Relaxed structures from a DFT study of the etch step (*N)2(*NH)SiH + HF(g) + H2O(g) → (*N)2(*NH)SiF + H2(g) + H2O(g) (HF replacing H, with H2O as the proton's relay) on β-Si3N4(0001) with 6.0 Si-H and 6.0 NH per nm²

They can include metastable forms and reference structures, such as a clean host or a free molecule. Learned potentials proposed many of the starting structures, and made any amorphous part.

A slab (H36N60Si45), relaxed in r2SCAN+rVV10 with the first 60 atoms held:
141
Lattice="13.1581 0 0 -6.5791 11.3953 0 0 0 22.5" pbc="T T F"
H 10.907 0.976 6
H 6.859 1.361 6
H 1.971 1.461 6
H 4.328 4.775 6
H 0.28 5.159 6
H 8.55 5.26 6
H -2.251 8.573 6
H 6.859 8.958 6
H 1.971 9.058 6
H 4.546 1.866 6.36
H -0.657 2.727 6.36
H 9.269 3.005 6.359
H -2.033 5.664 6.36
H 5.922 6.525 6.36
H 2.689 6.803 6.359
H 4.546 9.463 6.36
H -0.657 10.323 6.36
H -3.89 10.602 6.359
N 8.772 0 7.197
Si 10.487 0.212 7.197
Si 7.731 1.379 7.197
Si 1.52 2.207 7.197
N -0.203 2.392 7.197
N 4.609 2.426 7.197
N 8.752 2.779 7.197
N 2.193 3.798 7.197
Si 3.908 4.011 7.197
Si 1.152 5.177 7.197
Si 8.099 6.006 7.197
N -1.97 6.225 7.197
N 6.376 6.191 7.197
N 2.173 6.577 7.197
N -4.386 7.597 7.197
Si -2.672 7.809 7.197
Si 7.731 8.975 7.197
Si 1.52 9.804 7.197
N -0.203 9.989 7.197
N 4.609 10.023 7.197
N -4.406 10.375 7.197
N 4.386 0 8.649
N 10.985 1.02 8.649
N 1.97 1.372 8.649
N 6.783 1.406 8.649
Si 5.059 1.591 8.649
Si -1.152 2.42 8.649
Si 9.251 3.586 8.649
N -2.193 3.799 8.649
N 4.406 4.818 8.649
N 0.203 5.205 8.649
N 8.549 5.171 8.649
Si -1.52 5.389 8.649
Si 5.427 6.218 8.649
Si 2.672 7.384 8.649
N 4.386 7.597 8.649
N -2.173 8.617 8.649
N 1.97 8.969 8.649
N 6.782 9.003 8.649
Si 5.059 9.188 8.649
Si -1.152 10.017 8.649
Si -3.908 11.183 8.649
N 8.772 0 10.111
Si 10.489 0.201 10.094
Si 7.739 1.386 10.094
Si 1.509 2.211 10.094
N -0.218 2.393 10.103
N 4.617 2.414 10.103
N 8.759 2.792 10.103
N 2.193 3.798 10.111
Si 3.909 4 10.094
Si 1.16 5.184 10.094
Si 8.089 6.01 10.094
N -1.963 6.211 10.103
N 6.361 6.19 10.103
N 2.181 6.59 10.103
N -4.386 7.597 10.111
Si -2.67 7.798 10.094
Si 7.739 8.982 10.094
Si 1.509 9.808 10.094
N -0.218 9.99 10.103
N 4.616 10.01 10.103
N -4.398 10.388 10.103
N 10.963 1.022 11.533
N 1.982 1.39 11.533
N 6.792 1.386 11.533
N 4.384 4.82 11.533
N 0.213 5.185 11.533
N 8.562 5.189 11.533
N -2.195 8.619 11.533
N 1.983 8.987 11.533
N 6.792 8.983 11.533
Si 5.077 1.591 11.568
Si -1.161 2.405 11.568
Si 9.242 3.601 11.568
Si -1.502 5.389 11.568
Si 5.418 6.203 11.568
Si 2.664 7.4 11.568
Si 5.076 9.187 11.568
Si -1.161 10.002 11.568
Si -3.916 11.198 11.568
N 4.386 0 11.682
N -2.193 3.799 11.682
N 4.386 7.597 11.682
Si 10.475 0.254 13.007
Si 7.701 1.348 13.007
Si 1.561 2.197 13.007
N -0.145 2.363 12.952
N 4.605 2.492 12.952
N 8.697 2.742 12.952
Si 3.896 4.052 13.007
Si 1.122 5.146 13.007
Si 8.14 5.995 13.006
N 6.435 6.161 12.952
N -1.974 6.29 12.952
N 2.119 6.541 12.952
Si -2.683 7.851 13.006
Si 7.701 8.945 13.007
Si 1.561 9.793 13.006
N -0.144 9.959 12.952
N 4.605 10.089 12.952
N -4.46 10.339 12.952
N 8.772 0 13.157
N 2.193 3.798 13.158
N -4.386 7.597 13.158
H 4.56 1.938 13.797
H -0.601 2.684 13.796
H 9.198 2.981 13.797
H -2.019 5.737 13.797
H 5.978 6.479 13.797
H 2.622 6.777 13.797
H 4.558 9.534 13.797
H -0.602 10.272 13.798
H -3.956 10.575 13.796
H 10.945 1.04 14.17
H 2.007 1.396 14.169
H 6.785 1.362 14.17
H 4.366 4.838 14.17
H 0.206 5.161 14.169
H 8.586 5.194 14.169
H -2.212 8.637 14.169
H 2.007 8.993 14.169
H 6.785 8.959 14.169

A slab (FH39N60OSi45), relaxed in r2SCAN+rVV10 with the first 60 atoms held:
146
Lattice="13.1581 0 0 -6.5791 11.3953 0 0 0 22.5" pbc="T T F"
H 10.907 0.976 6
H 6.859 1.361 6
H 1.971 1.461 6
H 4.328 4.775 6
H 0.28 5.159 6
H 8.55 5.26 6
H -2.251 8.573 6
H 6.859 8.958 6
H 1.971 9.058 6
H 4.546 1.866 6.36
H -0.657 2.727 6.36
H 9.269 3.005 6.359
H -2.033 5.664 6.36
H 5.922 6.525 6.36
H 2.689 6.803 6.359
H 4.546 9.463 6.36
H -0.657 10.323 6.36
H -3.89 10.602 6.359
N 8.772 0 7.197
Si 10.487 0.212 7.197
Si 7.731 1.379 7.197
Si 1.52 2.207 7.197
N -0.203 2.392 7.197
N 4.609 2.426 7.197
N 8.752 2.779 7.197
N 2.193 3.798 7.197
Si 3.908 4.011 7.197
Si 1.152 5.177 7.197
Si 8.099 6.006 7.197
N -1.97 6.225 7.197
N 6.376 6.191 7.197
N 2.173 6.577 7.197
N -4.386 7.597 7.197
Si -2.672 7.809 7.197
Si 7.731 8.975 7.197
Si 1.52 9.804 7.197
N -0.203 9.989 7.197
N 4.609 10.023 7.197
N -4.406 10.375 7.197
N 4.386 0 8.649
N 10.985 1.02 8.649
N 1.97 1.372 8.649
N 6.783 1.406 8.649
Si 5.059 1.591 8.649
Si -1.152 2.42 8.649
Si 9.251 3.586 8.649
N -2.193 3.799 8.649
N 4.406 4.818 8.649
N 0.203 5.205 8.649
N 8.549 5.171 8.649
Si -1.52 5.389 8.649
Si 5.427 6.218 8.649
Si 2.672 7.384 8.649
N 4.386 7.597 8.649
N -2.173 8.617 8.649
N 1.97 8.969 8.649
N 6.782 9.003 8.649
Si 5.059 9.188 8.649
Si -1.152 10.017 8.649
Si -3.908 11.183 8.649
N 8.772 0.002 10.109
Si 10.489 0.201 10.092
Si 7.738 1.386 10.095
Si 1.507 2.211 10.091
N -0.219 2.393 10.104
N 4.611 2.409 10.104
N 8.762 2.79 10.104
N 2.194 3.796 10.112
Si 3.911 4 10.095
Si 1.163 5.184 10.093
Si 8.09 6.008 10.094
N -1.962 6.211 10.105
N 6.363 6.192 10.102
N 2.183 6.589 10.104
N -4.386 7.596 10.11
Si -2.67 7.798 10.093
Si 7.74 8.982 10.091
Si 1.51 9.81 10.095
N -0.219 9.992 10.104
N 4.617 10.011 10.102
N -4.398 10.388 10.105
N 10.964 1.024 11.53
N 1.966 1.383 11.532
N 6.785 1.385 11.531
N 4.388 4.823 11.531
N 0.218 5.185 11.534
N 8.567 5.186 11.531
N -2.196 8.618 11.533
N 1.983 8.99 11.531
N 6.794 8.99 11.528
Si 5.07 1.588 11.57
Si -1.158 2.4 11.572
Si 9.247 3.597 11.57
Si -1.497 5.387 11.567
Si 5.421 6.208 11.567
Si 2.669 7.407 11.566
Si 5.075 9.193 11.573
Si -1.161 10.002 11.569
Si -3.926 11.195 11.574
N -2.185 3.796 11.692
N 4.39 7.6 11.674
N -2.203 11.39 11.693
N 4.594 2.493 12.949
N 6.44 6.172 12.949
Si 10.46 0.248 12.997
Si 7.694 1.347 13.006
Si 1.581 2.215 13
N -0.143 2.351 12.977
N 8.694 2.74 12.95
Si 3.902 4.061 13.008
Si 1.13 5.168 13.006
Si 8.144 5.988 13.006
N -1.957 6.286 12.956
N 2.124 6.557 12.955
Si -2.669 7.84 13.004
Si 7.702 8.914 12.996
Si 1.56 9.788 13.012
N -0.147 9.956 12.952
N 4.609 10.097 12.95
N -4.482 10.346 12.983
N 8.762 -0.001 13.145
N 2.195 3.816 13.148
N -4.37 7.587 13.148
H -0.539 2.904 13.73
H -3.8 10.412 13.733
H 4.559 1.946 13.8
H 9.189 2.977 13.8
H -2.009 5.733 13.801
H 5.988 6.504 13.792
H 2.606 6.817 13.806
H 4.599 9.589 13.832
H -0.601 10.264 13.802
H 2.065 1.421 14.147
H 6.78 8.905 14.147
H 10.911 1.062 14.15
H 6.778 1.364 14.167
H 4.375 4.841 14.171
H 0.21 5.165 14.166
H 8.59 5.19 14.168
H -2.212 8.639 14.165
H 2.003 8.994 14.174
H -5.885 11.088 14.623
H 12.742 0.712 14.717
O 0.043 0.046 15.251
H 5.579 10.371 15.637
F 4.88 9.72 15.806

A slab (FH39N60OSi45), relaxed in r2SCAN+rVV10 with the first 60 atoms held:
146
Lattice="13.1581 0 0 -6.5791 11.3953 0 0 0 22.5" pbc="T T F"
H 10.907 0.976 6
H 6.859 1.361 6
H 1.971 1.461 6
H 4.328 4.775 6
H 0.28 5.159 6
H 8.55 5.26 6
H -2.251 8.573 6
H 6.859 8.958 6
H 1.971 9.058 6
H 4.546 1.866 6.36
H -0.657 2.727 6.36
H 9.269 3.005 6.359
H -2.033 5.664 6.36
H 5.922 6.525 6.36
H 2.689 6.803 6.359
H 4.546 9.463 6.36
H -0.657 10.323 6.36
H -3.89 10.602 6.359
N 8.772 0 7.197
Si 10.487 0.212 7.197
Si 7.731 1.379 7.197
Si 1.52 2.207 7.197
N -0.203 2.392 7.197
N 4.609 2.426 7.197
N 8.752 2.779 7.197
N 2.193 3.798 7.197
Si 3.908 4.011 7.197
Si 1.152 5.177 7.197
Si 8.099 6.006 7.197
N -1.97 6.225 7.197
N 6.376 6.191 7.197
N 2.173 6.577 7.197
N -4.386 7.597 7.197
Si -2.672 7.809 7.197
Si 7.731 8.975 7.197
Si 1.52 9.804 7.197
N -0.203 9.989 7.197
N 4.609 10.023 7.197
N -4.406 10.375 7.197
N 4.386 0 8.649
N 10.985 1.02 8.649
N 1.97 1.372 8.649
N 6.783 1.406 8.649
Si 5.059 1.591 8.649
Si -1.152 2.42 8.649
Si 9.251 3.586 8.649
N -2.193 3.799 8.649
N 4.406 4.818 8.649
N 0.203 5.205 8.649
N 8.549 5.171 8.649
Si -1.52 5.389 8.649
Si 5.427 6.218 8.649
Si 2.672 7.384 8.649
N 4.386 7.597 8.649
N -2.173 8.617 8.649
N 1.97 8.969 8.649
N 6.782 9.003 8.649
Si 5.059 9.188 8.649
Si -1.152 10.017 8.649
Si -3.908 11.183 8.649
N 8.771 0 10.111
Si 10.488 0.2 10.094
Si 7.738 1.386 10.096
Si 1.51 2.212 10.094
N -0.218 2.393 10.102
N 4.618 2.414 10.103
N 8.756 2.795 10.104
N 2.195 3.799 10.111
Si 3.911 3.999 10.095
Si 1.162 5.184 10.093
Si 8.087 6.009 10.095
N -1.966 6.209 10.101
N 6.36 6.191 10.105
N 2.182 6.59 10.104
N -4.387 7.597 10.123
Si -2.669 7.797 10.092
Si 7.74 8.985 10.092
Si 1.508 9.808 10.096
N -0.219 9.989 10.104
N 4.617 10.009 10.104
N -4.399 10.388 10.101
N 10.964 1.017 11.533
N 1.979 1.391 11.531
N 6.791 1.389 11.535
N 4.389 4.814 11.538
N 0.213 5.183 11.53
N 8.564 5.195 11.54
N -2.194 8.616 11.53
N 1.976 8.988 11.537
N 6.794 8.983 11.534
Si 5.075 1.59 11.569
Si -1.161 2.401 11.567
Si 9.241 3.601 11.57
Si -1.502 5.379 11.56
Si 5.416 6.201 11.568
Si 2.659 7.401 11.57
Si 5.074 9.186 11.569
Si -1.162 10.007 11.569
Si -3.915 11.202 11.565
N 4.384 0.001 11.667
N 10.964 3.792 11.676
N 4.384 7.596 11.685
N -1.985 6.273 12.941
N -4.447 10.344 12.95
Si 10.47 0.252 13.006
Si 7.696 1.349 13.013
Si 1.56 2.192 13.011
N -0.146 2.364 12.951
N 4.597 2.479 12.958
N 8.698 2.742 12.953
Si 3.896 4.042 13.011
Si 1.121 5.142 13.006
Si 8.141 5.995 13.015
N 6.439 6.174 12.952
N 2.116 6.538 12.952
Si -2.658 7.843 13.001
Si 7.707 8.968 12.999
Si 1.547 9.795 13.012
N -0.157 9.967 12.959
N 4.604 10.086 12.954
N 2.192 3.796 13.157
N -4.377 7.608 13.224
N 2.189 11.394 13.157
H 4.51 1.906 13.788
H -0.605 2.672 13.798
H 9.209 2.97 13.796
H -2.006 5.729 13.793
H 5.973 6.479 13.796
H 2.622 6.769 13.797
H 4.503 9.516 13.784
H -0.626 10.28 13.802
H -3.909 10.577 13.781
H 10.941 1.039 14.167
H 2 1.39 14.171
H 6.783 1.367 14.174
H 4.368 4.836 14.169
H 0.201 5.158 14.165
H 8.578 5.194 14.18
H -2.156 8.6 14.16
H 1.998 8.993 14.171
H 6.785 8.974 14.163
H -4.205 8.166 15.211
F -2.763 10.761 15.451
H -3.231 9.966 15.732
O -4.097 8.685 16.034
H -4.992 8.911 16.304

A slab (FH39N60OSi45), relaxed in r2SCAN+rVV10 with the first 60 atoms held:
146
Lattice="13.1581 0 0 -6.5791 11.3953 0 0 0 22.5" pbc="T T F"
H 10.907 0.976 6
H 6.859 1.361 6
H 1.971 1.461 6
H 4.328 4.775 6
H 0.28 5.159 6
H 8.55 5.26 6
H -2.251 8.573 6
H 6.859 8.958 6
H 1.971 9.058 6
H 4.546 1.866 6.36
H -0.657 2.727 6.36
H 9.269 3.005 6.359
H -2.033 5.664 6.36
H 5.922 6.525 6.36
H 2.689 6.803 6.359
H 4.546 9.463 6.36
H -0.657 10.323 6.36
H -3.89 10.602 6.359
N 8.772 0 7.197
Si 10.487 0.212 7.197
Si 7.731 1.379 7.197
Si 1.52 2.207 7.197
N -0.203 2.392 7.197
N 4.609 2.426 7.197
N 8.752 2.779 7.197
N 2.193 3.798 7.197
Si 3.908 4.011 7.197
Si 1.152 5.177 7.197
Si 8.099 6.006 7.197
N -1.97 6.225 7.197
N 6.376 6.191 7.197
N 2.173 6.577 7.197
N -4.386 7.597 7.197
Si -2.672 7.809 7.197
Si 7.731 8.975 7.197
Si 1.52 9.804 7.197
N -0.203 9.989 7.197
N 4.609 10.023 7.197
N -4.406 10.375 7.197
N 4.386 0 8.649
N 10.985 1.02 8.649
N 1.97 1.372 8.649
N 6.783 1.406 8.649
Si 5.059 1.591 8.649
Si -1.152 2.42 8.649
Si 9.251 3.586 8.649
N -2.193 3.799 8.649
N 4.406 4.818 8.649
N 0.203 5.205 8.649
N 8.549 5.171 8.649
Si -1.52 5.389 8.649
Si 5.427 6.218 8.649
Si 2.672 7.384 8.649
N 4.386 7.597 8.649
N -2.173 8.617 8.649
N 1.97 8.969 8.649
N 6.782 9.003 8.649
Si 5.059 9.188 8.649
Si -1.152 10.017 8.649
Si -3.908 11.183 8.649
N 8.769 0 10.113
Si 10.486 0.2 10.093
Si 7.736 1.385 10.096
Si 1.513 2.212 10.094
N -0.215 2.388 10.104
N 4.612 2.412 10.11
N 8.757 2.79 10.102
N 2.194 3.798 10.107
Si 3.909 4.004 10.09
Si 1.161 5.184 10.091
Si 8.091 6.011 10.093
N -1.962 6.211 10.103
N 6.363 6.193 10.101
N 2.183 6.588 10.103
N -4.384 7.597 10.109
Si -2.667 7.8 10.096
Si 7.741 8.982 10.094
Si 1.508 9.805 10.097
N -0.219 9.992 10.105
N 4.618 10.011 10.103
N -4.401 10.391 10.102
N 10.961 1.019 11.532
N 2.004 1.396 11.54
N 6.792 1.39 11.544
N 4.366 4.847 11.519
N 0.214 5.172 11.529
N 8.559 5.186 11.532
N -2.195 8.619 11.534
N 1.988 8.984 11.533
N 6.799 8.989 11.535
Si 5.075 1.583 11.573
Si -1.17 2.405 11.56
Si 9.24 3.6 11.565
Si -1.502 5.386 11.566
Si 5.42 6.214 11.564
Si 2.669 7.399 11.567
Si 5.083 9.193 11.569
Si -1.155 10 11.578
Si -3.91 11.19 11.569
N 4.385 0 11.672
N 10.961 3.797 11.672
N 4.391 7.605 11.683
N -0.159 2.366 12.945
N 8.699 2.736 12.949
N -1.97 6.282 12.949
N 2.128 6.523 12.946
Si 10.485 0.248 13.009
Si 7.725 1.323 13.006
Si 1.537 2.185 13.005
N 4.678 2.515 13.005
Si 3.887 4.07 12.989
Si 1.127 5.133 12.998
Si 8.144 5.996 13.006
N 6.434 6.15 12.951
Si -2.674 7.847 13.013
Si 7.71 8.945 13.009
Si 1.551 9.78 13.012
N -0.144 9.966 12.955
N 4.626 10.091 12.957
N -4.445 10.338 12.96
N 2.201 3.773 13.138
N -4.382 7.594 13.152
N 2.207 11.378 13.157
H 5.551 2.651 13.513
H -0.625 2.636 13.801
H 9.196 2.98 13.795
H -1.984 5.741 13.804
H 5.984 6.497 13.789
H 2.562 6.814 13.811
H 4.571 9.534 13.799
H -0.6 10.196 13.839
H -3.853 10.496 13.767
H 10.947 1.043 14.168
H 1.933 1.378 14.178
H 6.814 1.367 14.172
H 4.377 4.833 14.155
H 0.226 5.138 14.17
H 8.586 5.19 14.166
H -2.204 8.625 14.172
H 2.007 8.976 14.167
H 6.79 8.952 14.168
H 4.243 1.679 14.582
O 4.219 1.355 15.517
H 4.913 0.035 15.597
F -1.222 10.561 15.585
H 3.285 1.316 15.745

A slab (FH39N60OSi45), relaxed in r2SCAN+rVV10 with the first 60 atoms held:
146
Lattice="13.1581 0 0 -6.5791 11.3953 0 0 0 22.5" pbc="T T F"
H 10.907 0.976 6
H 6.859 1.361 6
H 1.971 1.461 6
H 4.328 4.775 6
H 0.28 5.159 6
H 8.55 5.26 6
H -2.251 8.573 6
H 6.859 8.958 6
H 1.971 9.058 6
H 4.546 1.866 6.36
H -0.657 2.727 6.36
H 9.269 3.005 6.359
H -2.033 5.664 6.36
H 5.922 6.525 6.36
H 2.689 6.803 6.359
H 4.546 9.463 6.36
H -0.657 10.323 6.36
H -3.89 10.602 6.359
N 8.772 0 7.197
Si 10.487 0.212 7.197
Si 7.731 1.379 7.197
Si 1.52 2.207 7.197
N -0.203 2.392 7.197
N 4.609 2.426 7.197
N 8.752 2.779 7.197
N 2.193 3.798 7.197
Si 3.908 4.011 7.197
Si 1.152 5.177 7.197
Si 8.099 6.006 7.197
N -1.97 6.225 7.197
N 6.376 6.191 7.197
N 2.173 6.577 7.197
N -4.386 7.597 7.197
Si -2.672 7.809 7.197
Si 7.731 8.975 7.197
Si 1.52 9.804 7.197
N -0.203 9.989 7.197
N 4.609 10.023 7.197
N -4.406 10.375 7.197
N 4.386 0 8.649
N 10.985 1.02 8.649
N 1.97 1.372 8.649
N 6.783 1.406 8.649
Si 5.059 1.591 8.649
Si -1.152 2.42 8.649
Si 9.251 3.586 8.649
N -2.193 3.799 8.649
N 4.406 4.818 8.649
N 0.203 5.205 8.649
N 8.549 5.171 8.649
Si -1.52 5.389 8.649
Si 5.427 6.218 8.649
Si 2.672 7.384 8.649
N 4.386 7.597 8.649
N -2.173 8.617 8.649
N 1.97 8.969 8.649
N 6.782 9.003 8.649
Si 5.059 9.188 8.649
Si -1.152 10.017 8.649
Si -3.908 11.183 8.649
N 8.772 0 10.109
Si 10.488 0.202 10.091
Si 7.738 1.385 10.094
Si 1.509 2.211 10.092
N -0.218 2.391 10.102
N 4.615 2.412 10.104
N 8.76 2.789 10.102
N 2.195 3.797 10.108
Si 3.91 4.001 10.095
Si 1.161 5.183 10.095
Si 8.088 6.008 10.095
N -1.964 6.21 10.104
N 6.361 6.198 10.104
N 2.184 6.589 10.104
N 8.77 7.597 10.112
Si -2.671 7.796 10.093
Si 7.74 8.984 10.091
Si 1.509 9.809 10.094
N -0.22 9.989 10.105
N 4.617 10.01 10.105
N -4.397 10.388 10.104
N 10.968 1.017 11.529
N 1.985 1.388 11.53
N 6.787 1.383 11.531
N 4.386 4.827 11.53
N 0.215 5.184 11.531
N 8.562 5.183 11.531
N -2.198 8.615 11.534
N 1.983 8.988 11.533
N 6.794 9 11.533
Si 5.071 1.589 11.57
Si -1.154 2.404 11.574
Si 9.246 3.596 11.567
Si -1.499 5.381 11.567
Si 5.419 6.21 11.57
Si 2.663 7.399 11.569
Si 5.079 9.197 11.574
Si -1.165 9.998 11.568
Si -3.922 11.198 11.572
N 10.966 3.793 11.675
N 4.387 7.608 11.693
N -2.199 11.39 11.693
N 8.704 2.732 12.95
N 6.441 6.17 12.949
Si 10.449 0.269 12.996
Si 7.693 1.349 13.006
Si 1.564 2.212 12.998
N -0.139 2.356 12.95
N 4.608 2.497 12.951
Si 3.899 4.059 13.006
Si 1.118 5.149 13.012
Si 8.145 5.985 13.008
N -1.963 6.278 12.955
N 2.116 6.545 12.952
Si -2.669 7.833 13.006
Si 7.706 8.918 13
Si 1.545 9.787 13.004
N -0.157 9.947 12.957
N 4.62 10.102 12.984
N -4.472 10.343 12.978
N 2.198 3.807 13.145
N -4.372 7.587 13.149
N 2.177 11.387 13.149
H 4.325 9.478 13.728
H -3.795 10.411 13.731
H 4.571 1.952 13.802
H -0.574 2.617 13.833
H 9.219 2.956 13.792
H -1.98 5.73 13.806
H 5.985 6.475 13.799
H 2.614 6.78 13.801
H -0.609 10.272 13.801
H 10.902 1.072 14.147
H 6.777 8.895 14.147
H 2.042 1.416 14.153
H 6.778 1.362 14.168
H 4.372 4.844 14.167
H 0.208 5.159 14.173
H 8.584 5.186 14.17
H -2.212 8.632 14.166
H 2.012 8.993 14.164
H 5.964 10.937 14.63
H -5.757 11.386 14.727
O 6.593 11.326 15.258
H -0.386 1.372 15.637
F -0.599 2.304 15.804

A slab (FH35N60Si45), relaxed in r2SCAN+rVV10 with the first 60 atoms held:
141
Lattice="13.1581 0 0 -6.5791 11.3953 0 0 0 22.5" pbc="T T F"
H 10.907 0.976 6
H 6.859 1.361 6
H 1.971 1.461 6
H 4.328 4.775 6
H 0.28 5.159 6
H 8.55 5.26 6
H -2.251 8.573 6
H 6.859 8.958 6
H 1.971 9.058 6
H 4.546 1.866 6.36
H -0.657 2.727 6.36
H 9.269 3.005 6.359
H -2.033 5.664 6.36
H 5.922 6.525 6.36
H 2.689 6.803 6.359
H 4.546 9.463 6.36
H -0.657 10.323 6.36
H -3.89 10.602 6.359
N 8.772 0 7.197
Si 10.487 0.212 7.197
Si 7.731 1.379 7.197
Si 1.52 2.207 7.197
N -0.203 2.392 7.197
N 4.609 2.426 7.197
N 8.752 2.779 7.197
N 2.193 3.798 7.197
Si 3.908 4.011 7.197
Si 1.152 5.177 7.197
Si 8.099 6.006 7.197
N -1.97 6.225 7.197
N 6.376 6.191 7.197
N 2.173 6.577 7.197
N -4.386 7.597 7.197
Si -2.672 7.809 7.197
Si 7.731 8.975 7.197
Si 1.52 9.804 7.197
N -0.203 9.989 7.197
N 4.609 10.023 7.197
N -4.406 10.375 7.197
N 4.386 0 8.649
N 10.985 1.02 8.649
N 1.97 1.372 8.649
N 6.783 1.406 8.649
Si 5.059 1.591 8.649
Si -1.152 2.42 8.649
Si 9.251 3.586 8.649
N -2.193 3.799 8.649
N 4.406 4.818 8.649
N 0.203 5.205 8.649
N 8.549 5.171 8.649
Si -1.52 5.389 8.649
Si 5.427 6.218 8.649
Si 2.672 7.384 8.649
N 4.386 7.597 8.649
N -2.173 8.617 8.649
N 1.97 8.969 8.649
N 6.782 9.003 8.649
Si 5.059 9.188 8.649
Si -1.152 10.017 8.649
Si -3.908 11.183 8.649
N 8.772 0.001 10.11
Si 10.487 0.201 10.093
Si 7.739 1.386 10.094
Si 1.51 2.212 10.092
N -0.218 2.391 10.104
N 4.616 2.414 10.102
N 8.762 2.791 10.103
N 2.193 3.798 10.111
Si 3.91 4 10.093
Si 1.16 5.185 10.094
Si 8.089 6.01 10.094
N -1.963 6.212 10.103
N 6.361 6.189 10.103
N 2.18 6.59 10.104
N -4.386 7.597 10.109
Si -2.67 7.799 10.094
Si 7.738 8.981 10.094
Si 1.508 9.809 10.094
N -0.219 9.991 10.103
N 4.616 10.01 10.103
N -4.401 10.391 10.105
N 10.963 1.021 11.533
N 1.984 1.396 11.542
N 6.792 1.39 11.533
N 4.384 4.821 11.532
N 0.212 5.186 11.534
N 8.562 5.188 11.532
N -2.198 8.622 11.532
N 1.981 8.989 11.533
N 6.789 8.972 11.53
Si 5.077 1.593 11.568
Si -1.165 2.404 11.566
Si 9.242 3.601 11.568
Si -1.504 5.391 11.569
Si 5.418 6.205 11.567
Si 2.663 7.403 11.567
Si 5.076 9.186 11.567
Si -1.163 10.005 11.568
Si -3.915 11.195 11.572
N 4.385 0.004 11.677
N -2.191 3.799 11.684
N 4.385 7.597 11.681
N -4.463 10.331 12.945
Si 10.474 0.253 13.008
Si 7.699 1.35 13.009
Si 1.549 2.232 12.978
N -0.146 2.358 12.955
N 4.601 2.493 12.951
N 8.699 2.742 12.952
Si 3.899 4.054 13.006
Si 1.12 5.16 13.008
Si 8.14 5.993 13.006
N 6.433 6.157 12.952
N -1.975 6.294 12.951
N 2.118 6.549 12.954
Si -2.687 7.856 13.008
Si 7.699 8.942 13.004
Si 1.558 9.796 13.007
N -0.147 9.963 12.952
N 4.605 10.089 12.95
N 8.771 0.001 13.156
N 2.19 3.807 13.154
N 8.769 7.594 13.153
H 4.486 1.921 13.779
H -0.593 2.711 13.792
H 9.197 2.983 13.799
H -2.025 5.741 13.796
H 5.977 6.472 13.798
H 2.622 6.786 13.798
H 4.564 9.537 13.797
H -0.606 10.276 13.797
H -4.094 10.679 13.819
H 10.946 1.04 14.168
H 6.784 1.366 14.17
H 4.358 4.844 14.169
H 0.206 5.167 14.172
H 8.585 5.193 14.169
H -2.215 8.636 14.172
H 2.004 8.995 14.17
H 6.786 8.963 14.169
F 2.043 1.403 14.258
